Relaxed structures from a DFT study of gaseous RhMe3; name: trimethylrhodium

They can include metastable forms and fragments. An ion may have rearranged or come apart. Learned potentials proposed many of the starting structures.

The neutral form of RhMe3 (3 C, 9 H and 1 Rh atoms, singlet), relaxed in ωB97X-D3(BJ):
13
pbc="F F F"
Rh -0.606 -0.802 0.188
C 1.219 -0.755 0.931
H 1.778 0.154 0.663
H 1.148 -0.821 2.034
H 1.77 -1.64 0.557
C -1.157 1.002 0.76
H -0.426 1.786 0.505
H -2.124 1.242 0.276
H -1.302 0.991 1.858
C -0.133 -0.341 -1.669
H -1.067 -0.141 -2.229
H 0.526 0.538 -1.749
H 0.376 -1.213 -2.125

The cation of RhMe3 (3 C, 9 H and 1 Rh atoms, charge +1, doublet), relaxed in ωB97X-D3(BJ):
13
pbc="F F F"
Rh -0.453 -0.597 0.138
C 1.307 -0.791 0.993
H 1.914 0.097 0.756
H 1.12 -0.879 2.076
H 1.754 -1.711 0.581
C -1.222 1.086 0.804
H -0.522 1.906 0.58
H -2.185 1.217 0.281
H -1.363 0.956 1.89
C -0.125 -0.346 -1.784
H -1.111 -0.186 -2.252
H 0.535 0.525 -1.919
H 0.35 -1.276 -2.143

The anion of RhMe3 (3 C, 9 H and 1 Rh atoms, charge -1, doublet), relaxed in ωB97X-D3(BJ):
13
pbc="F F F"
Rh 0.073 -0.44 0.551
C 0.697 0.232 -1.223
H 0.024 1.045 -1.561
H 0.68 -0.567 -1.991
H 1.726 0.641 -1.165
C 0.837 1.223 1.6
H 0.579 2.19 1.125
H 1.947 1.152 1.611
H 0.506 1.271 2.661
C -1.544 -1.517 -0.274
H -2.255 -1.907 0.488
H -1.139 -2.398 -0.818
H -2.129 -0.925 -1.005
